Relaxed surfaces of SbHg2Ag2Zr15 (P42/m)

Miller indices refer to the conventional cell with roughly a = 12.4 Å, c = 5.6 Å. A slab's termination, or an adsorbate's site, needn't be the most stable one. Unless it was free, the lattice is the bulk crystal's, which may come from another functional.

A (100) slab (8 Ag, 8 Hg, 4 Sb and 60 Zr atoms), relaxed in r2SCAN+rVV10:
80
Lattice="5.5575 0 0 0 24.7999 0 0 0 27.3999" pbc="T T F"
Sb 0 24.668 7.582
Zr 0 5.107 8.348
Zr 0 17.543 8.382
Zr 2.779 0.44 8.585
Zr 2.779 12.819 8.72
Ag 2.779 3.675 8.791
Zr 2.779 6.707 8.836
Ag 2.779 16.048 8.807
Zr 2.779 19.047 8.839
Zr 1.438 9.895 8.908
Zr 4.12 9.895 8.908
Zr 1.4 22.279 8.878
Zr 4.158 22.279 8.878
Zr 0 2.492 9.293
Zr 0 14.912 9.331
Ag 0 7.486 9.969
Ag 0 19.882 9.988
Zr 0 12.4 10.506
Zr 0 0.039 10.584
Zr 2.779 1.844 11.134
Zr 1.369 4.99 11.175
Zr 4.189 4.99 11.175
Zr 2.779 8.06 11.24
Zr 2.779 14.193 11.154
Zr 1.372 17.372 11.199
Zr 4.186 17.372 11.199
Zr 2.779 20.446 11.22
Hg 2.779 23.593 11.217
Hg 2.779 11.157 11.281
Zr 0 9.945 11.895
Zr 0 22.349 11.887
Hg 0 2.482 12.413
Hg 0 14.858 12.408
Zr 0 7.453 13.062
Zr 0 19.864 13.08
Zr 2.779 3.093 13.628
Zr 2.779 15.484 13.643
Sb 2.779 6.2 13.7
Zr 1.388 12.404 13.698
Zr 4.169 12.404 13.698
Sb 2.779 18.6 13.7
Zr 1.388 24.796 13.701
Zr 4.169 24.796 13.701
Zr 2.779 9.307 13.772
Zr 2.779 21.716 13.757
Zr 0 4.946 14.338
Zr 0 17.336 14.32
Hg 0 9.918 14.987
Hg 0 22.341 14.992
Zr 0 2.455 15.505
Zr 0 14.851 15.512
Hg 2.779 1.243 16.118
Zr 2.779 4.339 16.159
Zr 1.369 7.41 16.225
Zr 4.189 7.41 16.225
Hg 2.779 13.607 16.183
Zr 2.779 16.753 16.179
Zr 1.372 19.828 16.201
Zr 4.186 19.828 16.201
Zr 2.779 23.007 16.246
Zr 2.779 10.556 16.266
Zr 0 12.361 16.815
Zr 0 -0.001 16.894
Ag 0 4.914 17.431
Ag 0 17.318 17.412
Zr 0 9.908 18.107
Zr 0 22.288 18.068
Zr 1.438 2.504 18.492
Zr 4.12 2.504 18.492
Zr 1.4 14.921 18.522
Zr 4.158 14.921 18.522
Zr 2.779 5.693 18.564
Ag 2.779 8.725 18.609
Zr 2.779 18.153 18.561
Ag 2.779 21.152 18.593
Zr 2.779 24.381 18.68
Zr 2.779 11.959 18.815
Zr 0 19.657 19.018
Zr 0 7.293 19.052
Sb 0 12.531 19.818

A (100) slab (4 Ag, 4 Hg, 2 Sb and 30 Zr atoms), relaxed in r2SCAN+rVV10 with the first 16 atoms held:
40
Lattice="5.5575 0 0 0 12.3999 0 0 0 26.7869" pbc="T T F"
Zr 2.779 1.897 11.213
Zr 1.377 4.979 11.206
Zr 4.18 4.979 11.206
Zr 2.779 8.056 11.191
Hg 2.779 11.173 11.217
Zr 0 9.913 11.803
Hg 0 2.483 12.473
Zr 0 7.456 13.053
Zr 1.389 0 13.7
Zr 4.168 0 13.7
Zr 2.779 3.106 13.697
Sb 2.779 6.2 13.7
Zr 2.779 9.294 13.703
Zr 0 4.944 14.347
Hg 0 9.917 14.927
Zr 0 2.487 15.597
Sb 0 12.314 7.608
Zr 0 5.115 8.356
Zr 2.779 0.476 8.625
Ag 2.779 3.661 8.819
Zr 2.779 6.655 8.827
Zr 1.402 9.899 8.847
Zr 4.155 9.899 8.847
Zr 0 2.509 9.338
Ag 0 7.474 9.939
Zr 0 0.048 10.608
Hg 2.779 1.231 16.133
Zr 2.779 4.348 16.196
Zr 1.373 7.419 16.209
Zr 4.184 7.419 16.209
Zr 2.779 10.586 16.209
Zr 0 12.385 16.865
Ag 0 4.927 17.467
Zr 0 9.9 18.032
Zr 1.44 2.482 18.516
Zr 4.118 2.482 18.516
Zr 2.779 5.696 18.578
Ag 2.779 8.738 18.586
Zr 2.779 11.942 18.668
Zr 0 7.343 19.036

A (110) slab (8 Ag, 8 Hg, 4 Sb and 60 Zr atoms), relaxed in r2SCAN+rVV10 with the first 40 atoms held:
80
Lattice="5.5575 0 0 0 17.5362 0 0 0 32.0974" pbc="T T F"
Zr 0 3.1 11.928
Zr 2.779 7.456 11.9
Zr 1.389 0 12.345
Zr 4.168 0 12.345
Zr 2.779 10.081 12.791
Zr 0 14.436 12.762
Hg 2.779 2.623 13.234
Ag 0 11.388 13.21
Zr 2.779 12.691 13.643
Zr 0 8.323 13.658
Zr 1.401 5.284 14.103
Zr 4.156 5.284 14.103
Zr 0 2.198 14.539
Zr 2.779 15.342 14.543
Ag 2.779 7.903 14.965
Hg 0 16.647 14.969
Zr 2.779 0.417 15.446
Zr 0 13.582 15.384
Zr 1.377 10.526 15.829
Zr 4.18 10.526 15.829
Zr 2.779 3.038 16.299
Zr 0 7.471 16.268
Sb 0 4.384 16.729
Sb 2.779 13.152 16.729
Zr 0 1.298 17.19
Zr 2.779 5.73 17.16
Zr 1.377 15.779 17.629
Zr 4.18 15.779 17.629
Zr 2.779 8.351 18.013
Zr 0 12.722 18.075
Ag 2.779 0.865 18.493
Hg 0 9.657 18.49
Zr 0 6.57 18.919
Zr 2.779 10.962 18.915
Zr 1.401 3.484 19.356
Zr 4.156 3.484 19.356
Zr 0 0.446 19.801
Zr 2.779 13.613 19.816
Hg 2.779 6.145 20.225
Ag 0 14.916 20.249
Zr 0 16.329 7.628
Zr 2.779 11.757 7.804
Sb 0 13.207 7.884
Sb 2.779 4.487 8.088
Zr 0 10.175 8.49
Zr 2.779 14.526 8.461
Zr 1.369 7.03 8.985
Zr 4.188 7.03 8.985
Zr 0 4.02 9.159
Zr 2.779 17.056 9.308
Hg 0 0.935 9.674
Ag 2.779 9.57 9.716
Zr 0 15.314 10.148
Zr 2.779 2.199 10.154
Zr 1.385 12.231 10.53
Zr 4.172 12.231 10.53
Zr 0 9.195 11.046
Zr 2.779 4.814 11.083
Ag 0 6.106 11.467
Hg 2.779 14.897 11.469
Zr 0 11.88 20.701
Zr 2.779 16.192 20.664
Zr 1.392 8.793 21.157
Zr 4.165 8.793 21.157
Zr 2.779 1.301 21.495
Zr 0 5.59 21.548
Ag 0 2.602 21.901
Hg 2.779 11.438 22.069
Zr 2.779 3.944 22.424
Zr 0 17.052 22.535
Zr 1.358 14.029 22.778
Zr 4.199 14.029 22.778
Zr 2.779 6.523 23.278
Zr 0 10.841 23.264
Ag 2.779 16.679 23.621
Hg 0 7.773 23.763
Zr 2.779 9.149 23.986
Zr 0 4.601 24.173
Zr 1.372 1.786 24.367
Zr 4.186 1.786 24.367

A (001) slab (8 Ag, 8 Hg, 4 Sb and 60 Zr atoms), relaxed in r2SCAN+rVV10 with the first 35 atoms held:
80
Lattice="12.3999 0 0 0 12.3999 0 0 0 26.1031" pbc="T T F"
Zr 4.944 0.647 11.656
Hg 9.917 1.227 11.656
Zr 2.487 1.897 11.656
Zr 0.003 3.106 11.656
Ag 4.959 3.736 11.656
Zr 9.891 4.344 11.656
Zr 7.443 5.587 11.656
Sb 0 6.2 11.656
Zr 4.957 6.813 11.656
Zr 2.509 8.056 11.656
Ag 7.441 8.664 11.656
Zr 12.397 9.294 11.656
Zr 9.913 10.503 11.656
Hg 2.483 11.173 11.656
Zr 7.456 11.753 11.656
Zr 0 0 13.046
Zr 7.421 2.494 13.034
Zr 4.979 9.906 13.034
Zr 2.494 4.979 13.058
Zr 9.906 7.421 13.058
Sb 6.2 0 14.435
Zr 9.294 0.003 14.435
Hg 1.227 2.483 14.435
Zr 4.344 2.509 14.435
Zr 10.503 2.487 14.435
Zr 11.753 4.944 14.435
Zr 5.587 4.957 14.435
Ag 8.664 4.959 14.435
Ag 3.736 7.441 14.435
Zr 6.813 7.443 14.435
Zr 0.647 7.456 14.435
Zr 1.897 9.913 14.435
Zr 8.056 9.891 14.435
Hg 11.173 9.917 14.435
Zr 3.106 12.397 14.435
Zr 2.503 5.034 7.637
Zr 9.897 7.366 7.637
Sb 6.2 0 8.884
Hg 1.259 2.522 8.866
Hg 11.141 9.877 8.866
Zr 3.089 0.027 8.989
Zr 4.35 2.518 8.991
Zr 10.525 2.49 8.97
Zr 5.605 4.961 8.956
Ag 8.705 5.02 8.959
Zr 11.797 4.953 8.981
Zr 0.603 7.447 8.981
Ag 3.695 7.38 8.959
Zr 6.795 7.439 8.956
Zr 1.875 9.91 8.97
Zr 8.05 9.882 8.991
Zr 9.311 12.373 8.989
Zr 0 0 10.092
Zr 7.455 2.497 10.106
Zr 4.945 9.903 10.106
Zr 2.482 4.966 10.291
Zr 9.918 7.434 10.291
Zr 0 0 15.806
Zr 7.461 2.456 15.808
Zr 4.938 9.944 15.808
Zr 2.51 4.959 15.983
Zr 9.889 7.441 15.983
Zr 4.965 0.582 17.119
Zr 0.023 3.076 17.123
Ag 5.028 3.69 17.127
Zr 9.87 4.327 17.096
Zr 7.448 5.567 17.126
Zr 4.952 6.833 17.126
Zr 2.53 8.073 17.096
Ag 7.372 8.71 17.127
Zr 12.377 9.324 17.123
Zr 7.435 11.818 17.119
Zr 2.466 1.885 17.154
Sb 0 6.2 17.216
Zr 9.934 10.515 17.154
Hg 9.923 1.232 17.324
Hg 2.477 11.168 17.324
Zr 0 0 18.482
Zr 7.324 2.493 18.467
Zr 5.076 9.907 18.467

A (120) slab (8 Ag, 8 Hg, 4 Sb and 60 Zr atoms), relaxed in r2SCAN+rVV10 with the first 35 atoms held:
80
Lattice="5.5575 0 0 0 27.7271 0 0 0 26.0649" pbc="T T F"
Ag 0 2.765 11.647
Zr 1.377 5.522 11.636
Zr 4.18 5.522 11.636
Hg 0 8.321 11.619
Zr 1.389 11.091 11.633
Zr 4.168 11.091 11.633
Hg 0 13.861 11.646
Zr 1.377 16.659 11.629
Zr 4.18 16.659 11.629
Ag 0 19.417 11.619
Zr 1.401 22.178 11.61
Zr 4.156 22.178 11.61
Sb 0 24.954 11.633
Zr 1.401 0.004 11.656
Zr 4.156 0.004 11.656
Zr 2.779 2.78 13.019
Zr 2.779 8.281 13.009
Zr 2.779 13.87 13.019
Zr 2.779 19.418 12.992
Zr 2.779 24.972 13.045
Ag 2.779 0.014 14.414
Zr 0 1.387 14.398
Zr 0 4.159 14.413
Ag 2.779 5.532 14.397
Zr 0 6.905 14.396
Zr 0 9.705 14.412
Hg 2.779 11.077 14.402
Zr 0 12.467 14.442
Zr 0 15.224 14.423
Sb 2.779 16.636 14.405
Zr 0 18.049 14.388
Zr 0 20.806 14.369
Hg 2.779 22.195 14.408
Zr 0 23.568 14.399
Zr 0 26.368 14.415
Zr 2.779 13.932 7.571
Sb 2.779 5.562 8.846
Hg 2.779 11.166 8.846
Hg 2.779 0.013 8.892
Zr 0 9.75 8.935
Zr 0 12.5 8.918
Ag 2.779 16.574 8.928
Zr 0 17.974 8.906
Ag 2.779 22.124 8.932
Zr 0 1.36 9.046
Zr 0 4.182 9.017
Zr 0 6.949 8.991
Zr 0 15.239 8.967
Zr 0 20.744 9.027
Zr 0 23.515 8.982
Zr 0 26.36 8.966
Zr 2.779 2.789 10.108
Zr 2.779 8.345 10.073
Zr 2.779 19.389 10.074
Zr 2.779 24.911 10.073
Zr 2.779 13.882 10.256
Zr 2.779 2.752 15.754
Zr 2.779 13.889 15.811
Zr 2.779 19.391 15.795
Zr 2.779 24.975 15.84
Zr 2.779 8.327 15.965
Zr 1.431 0 17.102
Zr 4.126 0 17.102
Zr 1.425 5.501 17.05
Zr 4.132 5.501 17.05
Zr 1.419 11.124 17.099
Zr 4.139 11.124 17.099
Zr 1.42 16.63 17.096
Zr 4.137 16.63 17.096
Zr 1.434 22.184 17.104
Zr 4.123 22.184 17.104
Ag 0 2.758 17.195
Sb 0 8.316 17.192
Ag 0 13.869 17.228
Hg 0 19.409 17.275
Hg 0 24.946 17.307
Zr 2.779 2.757 18.405
Zr 2.779 13.886 18.451
Zr 2.779 19.397 18.459
Zr 2.779 24.952 18.503

A (211) slab (12 Ag, 12 Hg, 6 Sb and 90 Zr atoms), relaxed in r2SCAN+rVV10:
120
Lattice="13.5884 0 0 -4.546 16.0199 0 0 0 26.7817" pbc="T T F"
Zr 6.56 12.142 7.697
Zr 0.837 4.874 7.901
Zr 3.947 5.273 8.002
Hg 4.515 9.848 8.046
Ag -0.031 1.876 8.106
Zr 8.533 14.728 8.135
Zr 5.411 15.003 8.229
Zr 2.111 7.864 8.337
Zr 7.472 8.77 8.515
Zr -0.245 15.858 8.464
Zr 10.709 9.08 8.641
Zr 2.886 2.737 8.809
Hg 6.796 5.769 8.808
Ag -2.306 13.724 8.837
Zr 6.155 2.589 8.861
Zr 11.193 3.772 9.095
Zr 8.971 11.659 9.057
Zr 0.634 12.561 9.235
Zr 3.948 12.694 9.196
Sb 9.024 1.641 9.427
Sb -0.029 9.611 9.484
Zr 9.651 6.646 9.613
Zr -0.598 6.532 9.653
Zr 2.183 15.528 9.796
Zr 4.478 7.54 9.939
Zr 11.873 0.441 10.056
Zr 1.672 0.482 10.076
Hg 6.775 13.43 10.342
Ag 2.225 5.465 10.351
Zr 2.78 10.411 10.443
Zr 6.239 10.442 10.496
Zr -0.03 3.393 10.606
Zr -2.289 11.383 10.632
Zr 5.053 4.28 10.829
Zr 8.53 4.367 10.814
Ag 4.501 1.293 11.033
Hg 9.025 9.314 11.092
Zr -4.05 14.27 11.233
Zr -0.57 14.259 11.189
Zr 4.511 15.249 11.34
Zr 6.81 7.257 11.422
Zr 1.647 8.131 11.639
Zr -1.724 8.196 11.629
Ag 11.323 5.165 11.807
Hg 2.253 13.157 11.792
Zr 7.315 2.091 11.94
Zr 10.746 2.168 11.943
Zr 2.236 3.063 12.173
Zr 0.02 11.07 12.192
Zr 5.049 12.021 12.429
Zr 8.468 12.001 12.475
Ag -0.023 0.99 12.595
Hg 4.5 8.976 12.664
Zr 0.53 5.947 12.844
Zr 3.934 5.914 12.834
Zr 9.091 6.906 13.015
Zr 6.744 14.96 12.997
Zr 1.649 15.907 13.133
Zr -1.751 15.892 13.16
Sb 6.769 4.834 13.391
Sb -2.298 12.844 13.391
Zr 7.344 9.781 13.649
Zr 10.744 9.796 13.622
Zr 4.448 2.762 13.767
Zr 2.249 10.728 13.785
Zr -0.58 3.721 13.938
Zr 9.604 3.754 13.948
Hg 9.039 0.692 14.118
Ag -0.026 8.678 14.187
Zr 0.525 13.687 14.307
Zr 3.944 13.667 14.352
Zr 11.303 6.605 14.609
Zr 8.973 14.617 14.59
Zr 2.793 7.5 14.839
Zr 6.223 7.577 14.841
Ag 2.216 4.503 14.975
Hg 6.739 12.531 14.99
Zr 11.892 1.537 15.143
Zr 1.674 1.472 15.152
Zr 6.729 2.411 15.36
Zr 4.482 10.438 15.441
Zr -0.546 11.418 15.548
Zr 9.563 11.429 15.593
Hg 4.514 0.354 15.69
Ag 9.038 8.375 15.748
Zr 5.009 5.301 15.968
Zr 8.486 5.388 15.953
Zr -2.306 14.305 16.15
Zr -0.02 6.275 16.176
Zr 2.754 15.246 16.286
Zr 6.212 15.277 16.339
Ag 11.314 4.203 16.431
Hg 2.218 12.258 16.439
Zr -1.721 9.186 16.705
Zr 1.666 9.227 16.725
Zr 9.061 2.128 16.843
Zr 6.81 10.16 16.986
Zr 0.549 3.135 17.129
Zr 3.888 3.022 17.169
Sb 13.567 0.057 17.298
Sb 4.515 8.027 17.355
Zr 8.359 13.127 17.547
Zr 5.045 12.994 17.586
Zr 2.346 5.896 17.687
Zr 0.022 14.028 17.725
Zr 7.384 7.079 17.921
Ag -2.289 11.964 17.944
Hg 6.742 3.898 17.974
Zr 10.653 6.931 17.972
Zr 2.83 0.588 18.14
Zr 6.067 0.898 18.267
Zr 9.238 9.83 18.318
Zr 11.428 1.804 18.445
Zr 3.582 10.685 18.552
Zr 0.459 10.959 18.647
Ag -0.018 7.791 18.676
Hg 4.478 15.839 18.735
Zr 9.591 4.395 18.78
Zr -0.887 4.794 18.881
Zr 2.433 13.546 19.085

A (210) slab (8 Ag, 8 Hg, 4 Sb and 60 Zr atoms), relaxed in r2SCAN+rVV10 with the first 31 atoms held:
80
Lattice="5.5575 0 0 0 27.7271 0 0 0 27.222" pbc="T T F"
Zr 0 8.619 11.423
Zr 2.779 20.549 11.672
Zr 1.377 25.52 11.927
Zr 4.18 25.52 11.927
Ag 0 11.652 11.962
Zr 2.779 2.769 12.23
Zr 0 0.834 12.471
Hg 2.779 7.753 12.511
Zr 0 14.701 12.507
Zr 2.779 12.759 12.773
Hg 0 3.873 13.046
Zr 1.401 17.725 13.045
Zr 4.156 17.725 13.045
Zr 2.779 22.767 13.311
Sb 2.779 0 13.611
Zr 0 6.937 13.615
Zr 0 20.79 13.607
Zr 2.779 4.961 13.911
Zr 1.401 10.002 14.177
Zr 4.156 10.002 14.177
Hg 0 23.854 14.176
Zr 2.779 14.968 14.449
Zr 0 13.026 14.715
Hg 2.779 19.974 14.711
Zr 0 26.893 14.751
Zr 2.779 24.958 14.992
Zr 1.377 2.207 15.295
Zr 4.18 2.207 15.295
Ag 0 16.076 15.26
Zr 2.779 7.178 15.55
Zr 0 19.109 15.799
Zr 1.363 1.116 7.814
Zr 4.195 1.116 7.814
Zr 2.779 6.1 7.982
Zr 0 4.237 8.128
Hg 0 7.315 8.608
Zr 2.779 26.026 9.001
Hg 2.779 3.359 9.114
Zr 0 10.401 9.233
Zr 0 24.333 9.327
Zr 2.779 8.375 9.486
Ag 0 27.148 9.733
Zr 1.34 13.261 9.892
Zr 4.218 13.261 9.892
Zr 0 2.521 10.292
Zr 2.779 18.15 10.264
Ag 2.779 23.348 10.342
Zr 0 16.377 10.386
Zr 2.779 0.515 10.567
Zr 1.393 5.556 10.789
Zr 4.164 5.556 10.789
Sb 0 19.401 10.8
Zr 2.779 10.538 11.112
Ag 2.779 15.464 11.372
Zr 0 22.495 11.379
Ag 2.779 12.247 15.845
Zr 0 5.224 15.852
Zr 2.779 17.217 16.079
Sb 0 8.316 16.417
Zr 1.394 22.174 16.431
Zr 4.163 22.174 16.431
Zr 2.779 27.207 16.656
Zr 0 11.322 16.822
Ag 2.779 4.375 16.881
Zr 0 25.204 16.932
Zr 2.779 9.571 16.972
Zr 1.371 14.447 17.336
Zr 4.187 14.447 17.336
Ag 0 0.577 17.49
Zr 2.779 19.372 17.773
Zr 0 3.394 17.902
Hg 2.779 24.368 18.11
Zr 2.779 1.696 18.221
Zr 0 17.312 18.153
Hg 0 20.402 18.592
Sb 2.779 16.55 19.024
Zr 0 23.488 19.094
Zr 2.779 21.641 19.264
Zr 1.36 26.612 19.412
Zr 4.197 26.612 19.412

A (101) slab (12 Ag, 12 Hg, 6 Sb and 90 Zr atoms), relaxed in r2SCAN+rVV10 with the first 50 atoms held:
120
Lattice="12.3999 0 0 0 13.5884 0 0 0 29.9648" pbc="T T F"
Zr 2.509 0.582 11.813
Zr 2.494 10.789 11.793
Zr 4.979 2.834 12.314
Zr 4.957 13.036 12.322
Zr 3.106 5.68 12.574
Sb 6.2 5.682 12.573
Zr 9.294 5.685 12.571
Sb 0 12.477 12.573
Zr 7.421 8.531 12.832
Zr 7.443 11.917 12.823
Zr 9.891 10.783 13.332
Zr 9.906 0.575 13.352
Zr 1.897 3.413 13.59
Zr 8.056 3.393 13.599
Hg 11.173 3.416 13.588
Ag 4.959 10.228 13.58
Zr 0 6.251 13.84
Zr 0.003 9.653 13.838
Zr 2.487 8.55 14.332
Zr 2.494 11.936 14.351
Zr 0.647 1.171 14.595
Ag 3.736 1.157 14.601
Zr 6.813 1.159 14.6
Hg 9.917 7.938 14.607
Zr 4.944 7.41 14.844
Zr 4.979 3.98 14.871
Zr 7.421 9.658 15.345
Zr 7.456 6.228 15.373
Hg 2.483 5.7 15.61
Zr 5.587 12.479 15.617
Ag 8.664 12.481 15.616
Zr 11.753 12.467 15.622
Zr 9.906 1.702 15.866
Zr 9.913 5.087 15.884
Zr 12.397 3.985 16.378
Zr 0 7.387 16.376
Ag 7.441 3.41 16.636
Hg 1.227 10.222 16.628
Zr 4.344 10.245 16.618
Zr 10.503 10.225 16.627
Zr 2.509 2.855 16.885
Zr 2.494 13.062 16.865
Zr 4.957 1.721 17.393
Zr 4.979 5.107 17.385
Sb 0 1.161 17.644
Zr 3.106 7.953 17.645
Sb 6.2 7.955 17.644
Zr 9.294 7.958 17.643
Zr 7.443 0.602 17.895
Zr 7.421 10.804 17.903
Sb 6.277 3.333 7.534
Sb 12.343 10.178 7.614
Zr 9.316 3.433 7.738
Zr 3.195 3.669 7.768
Zr 7.335 6.122 7.852
Zr 7.273 9.667 8.037
Zr 9.864 11.745 8.26
Zr 9.81 8.568 8.383
Hg 11.084 1.121 8.504
Zr 1.81 1.259 8.51
Zr 8.004 1.138 8.629
Zr 0.15 3.907 8.739
Ag 4.959 7.87 8.696
Zr 12.375 7.431 8.844
Zr 2.458 9.612 9.142
Zr 2.443 6.269 9.321
Hg 9.955 5.722 9.474
Zr 0.606 12.528 9.504
Zr 4.867 1.66 9.629
Ag 3.67 12.477 9.598
Zr 6.854 12.491 9.596
Zr 4.964 5.06 9.8
Zr 7.482 3.96 10.281
Zr 7.441 7.4 10.288
Hg 2.489 3.412 10.609
Zr 5.529 10.244 10.58
Ag 8.66 10.225 10.596
Zr 11.74 10.22 10.57
Zr 9.971 2.881 10.79
Zr 9.908 12.994 10.79
Zr 0.026 1.713 11.268
Zr 0.021 5.127 11.302
Hg 1.214 7.983 11.54
Ag 7.437 1.159 11.567
Zr 4.276 7.989 11.557
Zr 10.496 7.965 11.588
Zr 9.868 13.043 18.432
Zr 9.948 2.908 18.451
Zr 1.871 5.666 18.629
Ag 4.951 12.505 18.631
Zr 8.109 5.665 18.663
Hg 11.177 5.682 18.653
Zr 12.39 8.535 18.921
Zr 12.387 11.914 18.933
Zr 2.533 0.654 19.424
Zr 2.492 10.79 19.381
Ag 3.785 3.421 19.597
Zr 6.874 3.36 19.623
Zr 0.653 3.428 19.729
Hg 9.895 10.196 19.761
Zr 4.958 6.267 19.898
Zr 4.976 9.646 19.904
Zr 7.456 8.549 20.338
Zr 7.256 12.048 20.441
Ag 8.751 1.159 20.628
Zr 5.616 1.122 20.728
Zr 11.768 1.189 20.658
Hg 2.489 7.982 20.746
Zr 9.999 7.373 20.872
Zr 9.832 4.105 21.017
Zr 0.028 6.253 21.303
Zr 0.154 9.807 21.396
Ag 7.434 5.845 21.534
Zr 4.142 12.377 21.515
Zr 10.55 12.414 21.475
Hg 1.182 12.643 21.651
Zr 2.654 5.064 21.807
Zr 2.745 1.871 21.894
Zr 5.214 4.071 22.178
Zr 4.956 7.369 22.334

A (130) slab (12 Ag, 12 Hg, 6 Sb and 90 Zr atoms), relaxed in r2SCAN+rVV10 with the first 50 atoms held:
120
Lattice="5.5575 0 0 0 39.212 0 0 0 28.3076" pbc="T T F"
Zr 0 5.294 11.797
Zr 2.779 15.091 11.818
Zr 1.389 23.527 11.986
Zr 4.168 23.527 11.986
Zr 0 2.548 12.174
Zr 2.779 31.963 12.154
Ag 2.779 1.191 12.384
Hg 0 20.783 12.364
Zr 2.779 9.586 12.55
Zr 0 39.044 12.58
Zr 1.377 18.015 12.777
Zr 4.18 18.015 12.777
Zr 2.779 26.474 12.965
Zr 0 36.27 12.96
Ag 0 15.287 13.177
Hg 2.779 34.913 13.163
Zr 0 33.531 13.32
Zr 2.779 4.11 13.359
Zr 1.401 12.555 13.577
Zr 4.156 12.555 13.577
Zr 2.779 20.941 13.745
Zr 0 30.805 13.73
Sb 0 9.803 13.946
Sb 2.779 29.409 13.946
Zr 2.779 37.877 14.148
Zr 0 28.013 14.163
Zr 1.401 7.051 14.316
Zr 4.156 7.051 14.316
Zr 2.779 15.496 14.534
Zr 0 25.287 14.572
Ag 0 4.319 14.716
Hg 2.779 23.906 14.73
Zr 0 22.548 14.933
Zr 2.779 32.344 14.928
Zr 1.377 1.591 15.116
Zr 4.18 1.591 15.116
Zr 2.779 10.02 15.342
Zr 0 19.774 15.313
Ag 2.779 18.415 15.509
Hg 0 38.035 15.529
Zr 0 17.058 15.719
Zr 2.779 26.855 15.739
Zr 1.389 35.291 15.907
Zr 4.168 35.291 15.907
Zr 2.779 4.515 16.075
Zr 0 14.312 16.095
Ag 2.779 12.955 16.305
Hg 0 32.547 16.285
Zr 0 11.596 16.501
Zr 2.779 21.35 16.472
Zr 2.779 25.74 7.579
Zr 2.779 3.368 8.019
Ag 2.779 28.608 8.516
Zr 0 30.08 8.512
Zr 0 27.293 8.753
Zr 1.436 6.224 9.031
Zr 4.122 6.224 9.031
Zr 0 24.618 9.099
Ag 0 3.522 9.229
Hg 2.779 23.228 9.225
Zr 0 21.837 9.526
Zr 2.779 31.471 9.461
Zr 1.425 0.838 9.751
Zr 4.133 0.838 9.751
Zr 2.779 9.066 9.824
Sb 2.779 17.621 10.048
Zr 0 19.04 9.966
Sb 0 37.256 10.008
Zr 2.779 26.126 10.238
Zr 0 16.292 10.403
Zr 1.411 34.498 10.495
Zr 4.146 34.498 10.495
Zr 2.779 3.727 10.654
Hg 2.779 12.118 10.824
Zr 0 13.518 10.776
Zr 2.779 20.579 10.833
Ag 0 31.843 10.77
Zr 0 10.804 11.058
Zr 1.372 29.092 11.191
Zr 4.186 29.092 11.191
Zr 2.779 37.432 11.229
Zr 0 8.028 11.379
Hg 0 26.294 11.631
Ag 2.779 6.653 11.651
Zr 1.372 29.73 16.704
Zr 4.186 29.73 16.704
Zr 0 8.832 16.881
Hg 2.779 7.468 17.057
Ag 0 26.971 17.124
Zr 2.779 38.238 17.074
Zr 0 6.091 17.213
Zr 2.779 15.878 17.236
Zr 1.413 24.313 17.396
Zr 4.144 24.313 17.396
Zr 0 3.329 17.579
Zr 2.779 32.701 17.656
Sb 0 21.556 17.834
Sb 2.779 1.989 17.91
Zr 0 0.559 17.97
Zr 2.779 10.461 18.07
Zr 1.426 18.784 18.136
Zr 4.131 18.784 18.136
Zr 2.779 27.341 18.427
Zr 0 36.997 18.363
Ag 0 16.1 18.667
Hg 2.779 35.597 18.671
Zr 0 34.209 18.807
Zr 2.779 4.961 18.926
Zr 1.433 13.38 18.959
Zr 4.125 13.38 18.959
Zr 0 31.536 19.149
Zr 0 28.751 19.383
Ag 2.779 30.214 19.377
Hg 0 10.706 19.557
Zr 1.421 8.003 19.717
Zr 4.137 8.003 19.717
Zr 2.779 16.28 19.861
Hg 0 5.34 20.014
Zr 2.779 33.078 20.319
Zr 2.779 10.895 20.733
